Relaxed structures from a DFT study of Li on Ru's site at the I2 stacking fault on (0001) in Ru (P63/mmc)

They can include metastable forms and reference structures, such as a clean host or a free molecule. Learned potentials proposed many of the starting structures, and made any amorphous part.

A guest at one site (LiRu143), relaxed in r2SCAN:
144
Lattice="8.1128 -4.6839 0 0 9.3679 0 -1.3521 -0.7807 25.6536" pbc="T T T"
Ru 6.763 -3.903 2.087
Ru 2.705 -1.56 2.085
Ru 5.41 -1.561 2.091
Ru 1.353 0.781 2.101
Ru 4.057 0.781 2.087
Ru 6.762 0.781 2.09
Ru 0.001 3.123 2.085
Ru 2.705 3.122 2.087
Ru 5.409 3.123 2.089
Ru 1.354 5.466 2.091
Ru 4.057 5.465 2.09
Ru 0.002 7.809 2.087
Ru 4.061 -2.341 4.222
Ru 6.765 -2.34 4.233
Ru 0.004 0.002 4.221
Ru 2.708 0.002 4.223
Ru 5.413 0.002 4.221
Ru 1.356 2.345 4.223
Ru 4.059 2.343 4.234
Ru 6.763 2.343 4.222
Ru 0.003 4.687 4.222
Ru 2.708 4.687 4.221
Ru 5.41 4.686 4.222
Ru 1.356 7.029 4.233
Ru 6.765 -3.906 6.359
Ru 2.705 -1.557 6.358
Ru 5.413 -1.563 6.371
Ru 1.353 0.781 6.368
Ru 4.054 0.778 6.361
Ru 6.761 0.781 6.36
Ru 0.004 3.122 6.358
Ru 2.7 3.122 6.361
Ru 5.405 3.121 6.368
Ru 1.353 5.47 6.371
Ru 4.057 5.465 6.36
Ru 0 7.812 6.359
Ru 4.062 -2.343 8.468
Ru 6.777 -2.35 8.485
Ru 0.011 0.007 8.469
Ru 2.695 0.008 8.472
Ru 5.415 -0.001 8.467
Ru 1.354 2.33 8.472
Ru 4.045 2.335 8.483
Ru 6.759 2.342 8.467
Ru 0.002 4.689 8.468
Ru 2.706 4.69 8.467
Ru 5.408 4.683 8.467
Ru 1.354 7.044 8.485
Ru 6.703 -3.922 10.611
Ru 2.732 -1.602 10.61
Ru 5.398 -1.566 10.604
Ru 4.093 0.761 10.611
Ru 6.75 0.776 10.596
Ru 5.401 3.118 10.604
Ru -0.021 3.167 10.61
Ru 2.705 3.164 10.611
Ru 1.343 5.458 10.604
Ru 4.047 5.458 10.596
Ru -0.045 7.766 10.611
Li 1.346 0.777 10.683
Ru 5.438 -3.109 12.84
Ru 4.041 -0.763 12.817
Ru 6.771 -0.795 12.839
Ru 5.399 1.574 12.839
Ru 1.36 3.881 12.817
Ru 4.063 3.889 12.839
Ru 6.794 3.923 12.819
Ru 0.027 6.264 12.84
Ru 2.697 6.261 12.839
Ru 1.36 -0.821 12.858
Ru -0.031 1.588 12.858
Ru 2.749 1.587 12.855
Ru 4.057 -2.343 14.969
Ru 6.762 -2.344 14.962
Ru 0.001 0.001 14.965
Ru 2.702 0.001 14.965
Ru 5.407 -0.002 14.97
Ru 1.351 2.339 14.965
Ru 4.052 2.34 14.962
Ru 6.758 2.341 14.97
Ru 0 4.685 14.969
Ru 2.702 4.684 14.97
Ru 5.407 4.682 14.97
Ru 1.351 7.028 14.962
Ru 5.408 -3.123 17.081
Ru 1.352 -0.778 17.084
Ru 4.054 -0.779 17.075
Ru 6.76 -0.78 17.08
Ru 0.002 1.56 17.084
Ru 2.702 1.56 17.085
Ru 5.409 1.561 17.08
Ru 1.352 3.901 17.075
Ru 4.056 3.904 17.08
Ru 6.763 3.905 17.074
Ru 0 6.245 17.081
Ru 2.705 6.245 17.08
Ru 4.054 -2.344 19.222
Ru 6.757 -2.344 19.216
Ru -0.005 -0.003 19.224
Ru 2.702 -0.002 19.222
Ru 5.405 -0.003 19.223
Ru 1.349 2.341 19.222
Ru 4.053 2.34 19.216
Ru 6.757 2.341 19.222
Ru -0.003 4.683 19.222
Ru 2.7 4.682 19.223
Ru 5.406 4.681 19.222
Ru 1.349 7.024 19.216
Ru 5.407 -3.123 21.356
Ru 1.351 -0.782 21.356
Ru 4.055 -0.781 21.351
Ru 6.759 -0.782 21.354
Ru -0.001 1.561 21.356
Ru 2.704 1.561 21.358
Ru 5.407 1.56 21.353
Ru 1.351 3.903 21.351
Ru 4.055 3.902 21.353
Ru 6.76 3.903 21.352
Ru -0.001 6.245 21.356
Ru 2.703 6.244 21.354
Ru 4.054 -2.343 23.485
Ru 6.758 -2.343 23.481
Ru -0.003 -0.002 23.488
Ru 2.703 -0.001 23.484
Ru 5.405 -0.002 23.486
Ru 1.35 2.341 23.484
Ru 4.054 2.341 23.481
Ru 6.759 2.341 23.484
Ru -0.002 4.683 23.485
Ru 2.701 4.682 23.486
Ru 5.406 4.683 23.484
Ru 1.35 7.024 23.481
Ru 5.411 -3.122 25.616
Ru -1.35 -0.779 25.609
Ru 1.354 -0.779 25.611
Ru 4.059 -0.779 25.613
Ru 6.762 -0.78 25.614
Ru 0.002 1.562 25.611
Ru 2.706 1.562 25.617
Ru 5.411 1.562 25.614
Ru 1.355 3.905 25.613
Ru 4.058 3.905 25.614
Ru 0.002 6.247 25.616
Ru 2.706 6.246 25.614

A guest at one site (LiRu143), relaxed in r2SCAN:
144
Lattice="8.1128 -4.6839 0 0 9.3679 0 -1.3521 -0.7807 25.6536" pbc="T T T"
Ru 6.761 -3.902 2.091
Ru 2.704 -1.559 2.099
Ru 5.41 -1.56 2.088
Ru 1.355 0.782 2.09
Ru 4.059 0.782 2.087
Ru 6.762 0.782 2.086
Ru 0.002 3.121 2.099
Ru 2.706 3.124 2.087
Ru 5.413 3.125 2.1
Ru 1.354 5.465 2.088
Ru 4.058 5.465 2.086
Ru 0.001 7.806 2.091
Ru 4.059 -2.339 4.23
Ru 6.764 -2.337 4.217
Ru 0.004 0.002 4.24
Ru 2.71 0.003 4.219
Ru 5.413 0.003 4.223
Ru 1.358 2.346 4.219
Ru 4.061 2.345 4.229
Ru 6.764 2.341 4.221
Ru 0.004 4.685 4.23
Ru 2.709 4.686 4.223
Ru 5.41 4.687 4.221
Ru 1.358 7.027 4.217
Ru 6.773 -3.911 6.337
Ru 1.343 0.775 6.339
Ru 0 7.821 6.337
Ru 2.694 -1.555 6.367
Ru 5.407 -1.559 6.362
Ru 4.059 0.782 6.361
Ru 6.761 0.779 6.362
Ru 0 3.111 6.367
Ru 2.706 3.124 6.361
Ru 5.42 3.129 6.369
Ru 1.353 5.462 6.362
Ru 4.055 5.465 6.362
Ru 4.059 -2.34 8.472
Ru 6.766 -2.341 8.472
Li 0.002 0.001 8.521
Ru 2.705 -0.003 8.473
Ru 5.411 0.001 8.474
Ru 1.35 2.344 8.473
Ru 4.057 2.343 8.471
Ru 6.762 2.348 8.474
Ru 0.003 4.685 8.472
Ru 2.707 4.685 8.474
Ru 5.414 4.682 8.474
Ru 1.356 7.03 8.472
Ru 2.679 -1.56 10.589
Ru 5.399 -1.579 10.605
Ru 4.038 0.787 10.605
Ru 6.765 0.779 10.607
Ru -0.012 3.1 10.589
Ru 2.7 3.104 10.605
Ru 5.41 3.124 10.59
Ru 1.332 5.465 10.605
Ru 4.057 5.47 10.607
Ru 6.716 -3.886 10.656
Ru 1.384 0.799 10.659
Ru -0.007 7.759 10.656
Ru 5.425 -3.127 12.81
Ru 1.35 -0.769 12.832
Ru 4.075 -0.776 12.841
Ru 6.765 -0.766 12.839
Ru 0.009 1.554 12.832
Ru 2.695 1.556 12.806
Ru 5.414 1.557 12.839
Ru 1.366 3.917 12.841
Ru 4.056 3.91 12.839
Ru 6.778 3.914 12.836
Ru 2.719 6.241 12.839
Ru 0.004 6.261 12.81
Ru 4.05 -2.34 14.971
Ru 6.755 -2.344 14.972
Ru -0.002 -0.001 14.975
Ru 2.704 -0.001 14.971
Ru 5.406 -0.001 14.96
Ru 1.351 2.342 14.971
Ru 4.057 2.343 14.972
Ru 6.759 2.34 14.971
Ru -0.002 4.677 14.971
Ru 2.702 4.683 14.96
Ru 5.406 4.684 14.971
Ru 1.348 7.022 14.972
Ru 5.407 -3.122 17.079
Ru 1.352 -0.782 17.081
Ru 4.056 -0.781 17.086
Ru 6.759 -0.781 17.084
Ru -0.001 1.562 17.081
Ru 2.705 1.562 17.077
Ru 5.407 1.56 17.083
Ru 1.352 3.903 17.086
Ru 4.055 3.903 17.083
Ru 6.758 3.902 17.083
Ru 0 6.243 17.079
Ru 2.704 6.244 17.084
Ru 4.052 -2.344 19.221
Ru 6.757 -2.346 19.224
Ru -0.005 -0.003 19.219
Ru 2.699 -0.001 19.22
Ru 5.404 -0.003 19.213
Ru 1.349 2.338 19.22
Ru 4.054 2.341 19.223
Ru 6.757 2.341 19.222
Ru -0.004 4.681 19.221
Ru 2.7 4.682 19.213
Ru 5.406 4.682 19.222
Ru 1.347 7.025 19.224
Ru 5.407 -3.122 21.352
Ru 1.351 -0.781 21.355
Ru 4.056 -0.781 21.357
Ru 6.758 -0.782 21.355
Ru -0.001 1.561 21.355
Ru 2.703 1.561 21.352
Ru 5.407 1.559 21.355
Ru 1.352 3.903 21.357
Ru 4.054 3.903 21.355
Ru 6.76 3.903 21.364
Ru -0.001 6.244 21.352
Ru 2.702 6.244 21.355
Ru 4.054 -2.343 23.486
Ru 6.758 -2.343 23.487
Ru -0.002 -0.001 23.48
Ru 2.702 -0.001 23.485
Ru 5.407 -0.001 23.483
Ru 1.351 2.341 23.485
Ru 4.055 2.341 23.488
Ru 6.759 2.341 23.481
Ru -0.002 4.682 23.486
Ru 2.702 4.683 23.483
Ru 5.407 4.683 23.481
Ru 1.349 7.024 23.487
Ru 2.705 -3.121 25.615
Ru 5.411 -3.121 25.609
Ru -1.349 -0.779 25.625
Ru 1.353 -0.779 25.61
Ru 4.059 -0.779 25.616
Ru 0.002 1.561 25.61
Ru 2.708 1.563 25.613
Ru 5.412 1.564 25.61
Ru -1.35 3.903 25.615
Ru 1.355 3.905 25.616
Ru 4.06 3.905 25.61
Ru 0.003 6.247 25.609

A guest at one site (LiRu143), relaxed in r2SCAN:
144
Lattice="8.1128 -4.6839 0 0 9.3679 0 -1.3521 -0.7807 25.6536" pbc="T T T"
Ru 6.761 -3.902 2.088
Ru 2.706 -1.562 2.086
Ru 5.412 -1.561 2.094
Ru 1.354 0.782 2.105
Ru 4.061 0.782 2.087
Ru 6.762 0.782 2.089
Ru 0 3.124 2.086
Ru 2.707 3.126 2.087
Ru 5.409 3.123 2.092
Ru 1.354 5.467 2.094
Ru 4.058 5.465 2.089
Ru 0.001 7.806 2.088
Ru 4.063 -2.34 4.222
Ru 6.774 -2.344 4.234
Ru 0.01 0.006 4.199
Ru 2.701 0.006 4.198
Ru 5.414 0 4.222
Ru 1.356 2.336 4.198
Ru 4.052 2.34 4.234
Ru 6.761 2.345 4.222
Ru 0.005 4.689 4.222
Ru 2.707 4.688 4.222
Ru 5.411 4.683 4.222
Ru 1.357 7.039 4.234
Li 1.353 0.781 6.339
Ru 6.757 -3.902 6.362
Ru 2.706 -1.565 6.364
Ru 5.407 -1.561 6.362
Ru 4.058 0.782 6.362
Ru 6.76 0.78 6.363
Ru -0.003 3.126 6.364
Ru 2.707 3.123 6.362
Ru 5.411 3.124 6.363
Ru 1.351 5.463 6.362
Ru 4.056 5.465 6.363
Ru 0 7.803 6.362
Ru 4.063 -2.342 8.475
Ru 6.771 -2.345 8.465
Ru 0.017 0.01 8.493
Ru 2.686 0.013 8.495
Ru 5.413 -0.003 8.475
Ru 1.354 2.32 8.495
Ru 4.051 2.339 8.464
Ru 6.758 2.342 8.476
Ru 0.003 4.69 8.475
Ru 2.703 4.69 8.475
Ru 5.407 4.681 8.476
Ru 1.354 7.036 8.465
Ru 6.749 -3.922 10.609
Ru 2.708 -1.563 10.612
Ru 5.396 -1.563 10.599
Ru 1.338 0.773 10.597
Ru 4.054 0.761 10.607
Ru 6.748 0.773 10.608
Ru 0 3.127 10.612
Ru 2.686 3.131 10.607
Ru 5.404 3.12 10.605
Ru 1.344 5.454 10.599
Ru 4.043 5.457 10.608
Ru -0.022 7.805 10.609
Ru 5.424 -3.118 12.836
Ru 1.362 -0.788 12.843
Ru 4.061 -0.774 12.83
Ru 6.775 -0.78 12.835
Ru -0.002 1.573 12.843
Ru 2.724 1.573 12.845
Ru 5.41 1.567 12.834
Ru 1.36 3.904 12.83
Ru 4.062 3.902 12.834
Ru 6.772 3.91 12.831
Ru 0.012 6.256 12.836
Ru 2.712 6.257 12.835
Ru 4.055 -2.343 14.971
Ru 6.759 -2.343 14.969
Ru -0.001 -0.001 14.97
Ru 2.703 -0.001 14.967
Ru 5.407 -0.001 14.972
Ru 1.35 2.341 14.967
Ru 4.056 2.342 14.97
Ru 6.759 2.34 14.97
Ru -0.002 4.683 14.971
Ru 2.703 4.684 14.972
Ru 5.406 4.683 14.97
Ru 1.351 7.025 14.969
Ru 5.408 -3.124 17.084
Ru 1.351 -0.779 17.083
Ru 4.056 -0.78 17.08
Ru 6.76 -0.78 17.082
Ru 0.001 1.56 17.083
Ru 2.703 1.561 17.084
Ru 5.409 1.56 17.082
Ru 1.352 3.903 17.08
Ru 4.056 3.904 17.082
Ru 6.761 3.904 17.081
Ru -0.001 6.245 17.084
Ru 2.705 6.244 17.082
Ru 4.054 -2.343 19.222
Ru 6.757 -2.344 19.219
Ru -0.004 -0.003 19.229
Ru 2.702 -0.002 19.221
Ru 5.404 -0.003 19.223
Ru 1.349 2.341 19.221
Ru 4.053 2.34 19.219
Ru 6.757 2.341 19.222
Ru -0.002 4.682 19.222
Ru 2.7 4.682 19.223
Ru 5.406 4.681 19.222
Ru 1.349 7.024 19.219
Ru 5.407 -3.123 21.357
Ru 1.351 -0.781 21.353
Ru 4.055 -0.781 21.356
Ru 6.759 -0.781 21.355
Ru -0.001 1.561 21.353
Ru 2.704 1.561 21.358
Ru 5.408 1.56 21.356
Ru 1.351 3.903 21.356
Ru 4.055 3.903 21.356
Ru 6.76 3.903 21.353
Ru -0.001 6.244 21.357
Ru 2.703 6.244 21.355
Ru 4.055 -2.343 23.486
Ru 6.759 -2.344 23.48
Ru -0.001 -0.001 23.495
Ru 2.701 -0.001 23.481
Ru 5.407 -0.001 23.487
Ru 1.35 2.34 23.481
Ru 4.054 2.341 23.485
Ru 6.759 2.342 23.482
Ru -0.002 4.683 23.486
Ru 2.702 4.683 23.487
Ru 5.408 4.682 23.482
Ru 1.35 7.025 23.48
Ru 2.707 -3.122 25.614
Ru 5.412 -3.122 25.621
Ru -1.35 -0.78 25.613
Ru 1.355 -0.78 25.614
Ru 4.059 -0.779 25.613
Ru 0.002 1.564 25.614
Ru 2.705 1.562 25.621
Ru 5.411 1.562 25.613
Ru -1.351 3.905 25.614
Ru 1.355 3.905 25.613
Ru 4.058 3.905 25.613
Ru 0.003 6.248 25.621

A guest at one site (LiRu143), relaxed in r2SCAN:
144
Lattice="8.1128 -4.6839 0 0 9.3679 0 -1.3521 -0.7807 25.6536" pbc="T T T"
Ru 6.758 -3.9 2.089
Ru 2.706 -1.566 2.089
Ru 5.408 -1.559 2.089
Li 1.354 0.782 2.093
Ru 4.061 0.783 2.089
Ru 6.761 0.782 2.089
Ru -0.003 3.126 2.089
Ru 2.709 3.125 2.089
Ru 5.413 3.125 2.088
Ru 1.353 5.463 2.089
Ru 4.058 5.465 2.089
Ru 0.001 7.802 2.089
Ru 4.062 -2.34 4.224
Ru 6.775 -2.344 4.212
Ru 0.009 0.005 4.247
Ru 2.701 0.006 4.248
Ru 5.413 0 4.225
Ru 1.356 2.337 4.248
Ru 4.052 2.339 4.212
Ru 6.762 2.345 4.224
Ru 0.005 4.688 4.224
Ru 2.707 4.688 4.225
Ru 5.412 4.684 4.224
Ru 1.357 7.039 4.212
Ru 1.353 0.781 6.346
Ru 6.76 -3.902 6.364
Ru 2.705 -1.563 6.366
Ru 5.411 -1.563 6.355
Ru 4.058 0.782 6.364
Ru 6.762 0.781 6.362
Ru -0.001 3.124 6.366
Ru 2.706 3.124 6.364
Ru 5.407 3.122 6.357
Ru 1.352 5.467 6.355
Ru 4.057 5.465 6.362
Ru 0.001 7.806 6.364
Ru 4.059 -2.341 8.474
Ru 6.763 -2.342 8.467
Ru 0.002 0.001 8.473
Ru 2.706 0.002 8.475
Ru 5.41 0.001 8.475
Ru 1.354 2.342 8.475
Ru 4.057 2.343 8.467
Ru 6.763 2.343 8.475
Ru 0.002 4.686 8.474
Ru 2.706 4.685 8.475
Ru 5.411 4.686 8.475
Ru 1.354 7.028 8.467
Ru 6.754 -3.913 10.612
Ru 2.698 -1.566 10.614
Ru 5.398 -1.563 10.606
Ru 1.341 0.774 10.596
Ru 4.05 0.771 10.611
Ru 6.75 0.774 10.604
Ru -0.007 3.12 10.614
Ru 2.693 3.122 10.611
Ru 5.401 3.119 10.609
Ru 1.346 5.456 10.606
Ru 4.045 5.458 10.604
Ru -0.012 7.806 10.612
Ru 5.421 -3.118 12.84
Ru 1.365 -0.782 12.837
Ru 4.064 -0.778 12.831
Ru 6.773 -0.779 12.836
Ru 0.005 1.573 12.837
Ru 2.716 1.568 12.841
Ru 5.414 1.569 12.834
Ru 1.358 3.908 12.831
Ru 4.066 3.904 12.834
Ru 6.766 3.907 12.831
Ru 0.011 6.254 12.84
Ru 2.712 6.255 12.836
Ru 4.055 -2.343 14.97
Ru 6.759 -2.343 14.969
Ru -0.002 -0.001 14.974
Ru 2.702 0 14.97
Ru 5.406 -0.002 14.971
Ru 1.351 2.34 14.97
Ru 4.054 2.34 14.969
Ru 6.759 2.341 14.969
Ru -0.002 4.683 14.97
Ru 2.702 4.683 14.971
Ru 5.407 4.683 14.969
Ru 1.35 7.025 14.969
Ru 5.408 -3.123 17.085
Ru 1.351 -0.78 17.08
Ru 4.056 -0.781 17.082
Ru 6.759 -0.78 17.083
Ru 0 1.56 17.08
Ru 2.703 1.561 17.086
Ru 5.409 1.56 17.082
Ru 1.352 3.903 17.082
Ru 4.055 3.904 17.082
Ru 6.761 3.903 17.079
Ru -0.001 6.245 17.085
Ru 2.704 6.244 17.083
Ru 4.053 -2.344 19.222
Ru 6.757 -2.345 19.216
Ru -0.004 -0.002 19.236
Ru 2.7 -0.002 19.218
Ru 5.405 -0.002 19.224
Ru 1.348 2.339 19.218
Ru 4.052 2.339 19.22
Ru 6.757 2.341 19.218
Ru -0.003 4.682 19.222
Ru 2.701 4.682 19.224
Ru 5.406 4.681 19.218
Ru 1.348 7.024 19.216
Ru 5.408 -3.124 21.365
Ru 1.352 -0.782 21.355
Ru 4.056 -0.781 21.354
Ru 6.758 -0.781 21.355
Ru -0.001 1.562 21.355
Ru 2.702 1.56 21.364
Ru 5.407 1.559 21.354
Ru 1.352 3.903 21.354
Ru 4.054 3.903 21.354
Ru 6.759 3.902 21.355
Ru -0.002 6.246 21.365
Ru 2.703 6.243 21.355
Ru 4.056 -2.344 23.491
Ru 6.757 -2.342 23.48
Ru -0.002 -0.001 23.498
Ru 2.704 -0.001 23.481
Ru 5.406 -0.002 23.486
Ru 1.351 2.342 23.481
Ru 4.053 2.34 23.49
Ru 6.758 2.34 23.482
Ru -0.002 4.684 23.491
Ru 2.702 4.683 23.486
Ru 5.405 4.683 23.482
Ru 1.35 7.023 23.48
Ru 2.709 -3.121 25.612
Ru 5.421 -3.126 25.624
Ru -1.343 -0.775 25.59
Ru 1.346 -0.775 25.59
Ru 4.06 -0.782 25.612
Ru 0.002 1.553 25.59
Ru 2.697 1.557 25.623
Ru 5.408 1.563 25.612
Ru -1.349 3.907 25.612
Ru 1.353 3.907 25.612
Ru 4.057 3.902 25.612
Ru 0.003 6.258 25.624

A guest at one site (LiRu143), relaxed in r2SCAN:
144
Lattice="8.1128 -4.6839 0 0 9.3679 0 -1.3521 -0.7807 25.6536" pbc="T T T"
Ru 6.77 -3.907 2.114
Ru 2.696 -1.556 2.078
Ru 5.407 -1.561 2.09
Ru 1.345 0.777 2.112
Ru 4.059 0.785 2.09
Ru 6.764 0.779 2.09
Ru 0.001 3.113 2.078
Ru 2.709 3.122 2.09
Ru 5.418 3.128 2.077
Ru 1.351 5.463 2.09
Ru 4.056 5.468 2.09
Ru 0.001 7.816 2.114
Ru 4.058 -2.339 4.216
Ru 6.763 -2.338 4.227
Ru 0.003 0.002 4.206
Ru 2.709 0.002 4.225
Ru 5.412 0.002 4.222
Ru 1.357 2.345 4.225
Ru 4.061 2.345 4.219
Ru 6.763 2.342 4.225
Ru 0.003 4.684 4.216
Ru 2.708 4.686 4.222
Ru 5.409 4.686 4.225
Ru 1.357 7.026 4.227
Ru 6.76 -3.903 6.361
Ru 2.704 -1.56 6.354
Ru 5.408 -1.56 6.362
Ru 1.352 0.781 6.362
Ru 4.058 0.78 6.362
Ru 6.76 0.78 6.363
Ru 0.001 3.122 6.354
Ru 2.704 3.124 6.362
Ru 5.41 3.124 6.353
Ru 1.354 5.464 6.362
Ru 4.056 5.464 6.363
Ru 0 7.806 6.361
Ru 4.057 -2.341 8.473
Ru 6.762 -2.342 8.478
Ru 0.002 0.001 8.465
Ru 2.705 0.001 8.477
Ru 5.41 0.001 8.473
Ru 1.353 2.342 8.477
Ru 4.06 2.344 8.474
Ru 6.763 2.344 8.477
Ru 0.001 4.683 8.473
Ru 2.706 4.685 8.473
Ru 5.412 4.685 8.477
Ru 1.353 7.027 8.478
Ru 6.749 -3.905 10.61
Ru 2.694 -1.567 10.604
Ru 5.4 -1.567 10.605
Ru 1.346 0.777 10.614
Ru 4.047 0.776 10.606
Ru 6.753 0.777 10.608
Ru -0.01 3.117 10.604
Ru 2.696 3.117 10.606
Ru 5.398 3.116 10.604
Ru 1.343 5.459 10.605
Ru 4.049 5.46 10.608
Ru -0.008 7.797 10.61
Ru 5.416 -3.118 12.834
Ru 1.36 -0.774 12.836
Ru 4.068 -0.773 12.839
Ru 6.768 -0.773 12.838
Ru 0.009 1.565 12.836
Ru 2.709 1.564 12.833
Ru 5.418 1.564 12.837
Ru 1.364 3.909 12.839
Ru 4.064 3.91 12.837
Ru 6.774 3.911 12.847
Ru 0.008 6.249 12.834
Ru 2.715 6.247 12.838
Ru 4.054 -2.342 14.971
Ru 6.759 -2.343 14.972
Ru -0.002 -0.001 14.968
Ru 2.703 -0.001 14.971
Ru 5.407 -0.001 14.97
Ru 1.351 2.341 14.971
Ru 4.056 2.342 14.972
Ru 6.759 2.342 14.967
Ru -0.001 4.682 14.971
Ru 2.703 4.683 14.97
Ru 5.408 4.683 14.967
Ru 1.351 7.025 14.972
Ru 5.409 -3.123 17.078
Ru 1.351 -0.781 17.079
Ru 4.056 -0.781 17.084
Ru 6.76 -0.782 17.084
Ru -0.001 1.56 17.079
Ru 2.705 1.562 17.082
Ru 5.409 1.562 17.08
Ru 1.352 3.903 17.084
Ru 4.057 3.903 17.08
Ru 6.761 3.903 17.095
Ru 0 6.246 17.078
Ru 2.703 6.245 17.084
Ru 4.053 -2.343 19.221
Ru 6.758 -2.346 19.231
Ru -0.002 -0.001 19.222
Ru 2.701 -0.002 19.22
Ru 5.405 -0.002 19.22
Ru 1.349 2.34 19.22
Ru 4.055 2.341 19.231
Ru 6.757 2.338 19.222
Ru -0.003 4.681 19.221
Ru 2.7 4.682 19.22
Ru 5.404 4.683 19.222
Ru 1.347 7.025 19.231
Ru 5.407 -3.121 21.351
Ru 1.353 -0.782 21.352
Ru 4.055 -0.781 21.354
Ru 6.759 -0.783 21.362
Ru -0.001 1.562 21.352
Ru 2.704 1.561 21.361
Ru 5.406 1.558 21.354
Ru 1.351 3.903 21.354
Ru 4.053 3.903 21.354
Ru 6.759 3.902 21.368
Ru 0 6.243 21.351
Ru 2.701 6.246 21.362
Ru 6.757 -2.355 23.494
Ru 4.051 -2.343 23.484
Ru -0.01 -0.006 23.461
Ru 2.703 0.001 23.483
Ru 5.407 -0.004 23.483
Ru 1.352 2.341 23.483
Ru 4.063 2.346 23.495
Ru 6.759 2.351 23.46
Ru -0.003 4.68 23.484
Ru 2.7 4.685 23.483
Ru 5.415 4.677 23.46
Ru 1.339 7.03 23.494
Ru 2.708 -3.122 25.613
Ru 5.41 -3.116 25.613
Li -1.351 -0.78 25.616
Ru 1.358 -0.782 25.613
Ru 4.058 -0.779 25.613
Ru 0.002 1.567 25.613
Ru 2.704 1.561 25.613
Ru 5.408 1.561 25.613
Ru -1.35 3.907 25.613
Ru 1.355 3.904 25.613
Ru 4.056 3.903 25.613
Ru 0.006 6.243 25.613
